Relaxed point defects in CuCd2InS4 (I-42m)

Each is one defect in a periodic cell, named by the atoms that it adds and removes. Nearby atoms may have rearranged, and its site needn't be the most stable one. Unless it was free, the lattice is the bulk crystal's, which may come from another functional.

One Cd vacancy (Cd15Cu8In8S32, net moment 1.4 μB), relaxed in r2SCAN:
63
Lattice="-11.3594 0 0 0 -11.3594 0 17.0391 17.0391 11.516" pbc="T T T"
Cu -5.684 -11.345 0.006
Cu -5.676 -5.689 0.005
Cu -0.063 -5.717 0.033
In -8.512 -2.839 0.031
In -2.847 -2.835 0.031
Cu -11.297 0.043 0.033
In -8.594 -8.559 0.064
In -2.766 -8.476 0.064
S -7.051 -7.027 1.322
S -4.321 -4.354 1.35
S 1.344 -4.337 1.335
S -1.344 -1.338 1.335
S -4.308 1.351 1.322
S -1.23 -7.111 1.382
S -7.038 -1.321 1.35
S 1.23 1.436 1.382
Cd -2.74 -5.761 2.829
Cd 2.74 0.087 2.83
Cd 2.756 -5.777 2.928
Cd -5.68 -2.838 2.879
Cd 0 -2.837 2.899
Cd -2.756 0.102 2.928
Cd -5.68 2.842 2.859
S -1.491 -4.209 4.436
S 4.163 -4.196 4.408
S -4.163 -1.479 4.408
S 1.491 -1.466 4.436
S 4.18 1.498 4.424
S -1.406 1.612 4.375
S 1.406 4.073 4.376
S -4.18 4.187 4.423
In 5.678 -0.005 5.727
In -0.041 0.077 5.694
Cu -2.8 2.779 5.724
Cu 2.8 2.905 5.725
In 0.042 5.608 5.694
In 5.681 5.69 5.727
Cu -2.828 -2.833 5.752
Cu 2.829 -2.842 5.752
S 1.504 1.493 7.093
S 7.173 1.49 7.076
S 4.187 4.195 7.076
S 9.856 4.192 7.093
S 1.474 7.163 7.071
S 7.17 7.179 7.076
S 4.19 9.865 7.077
S 9.886 9.881 7.071
Cd 5.68 2.842 8.637
Cd 11.36 2.842 8.626
Cd 2.824 5.695 8.632
Cd 8.532 5.698 8.642
Cd 5.68 8.522 8.648
Cd 11.359 8.522 8.637
Cd 2.828 11.346 8.643
Cd 8.535 11.349 8.631
S 7.033 4.336 10.198
S 12.702 4.332 10.198
S 4.33 7.018 10.181
S 10 7.049 10.203
S 7.029 10.026 10.181
S 12.718 9.995 10.203
S 4.327 12.709 10.197
S 10.016 12.712 10.197
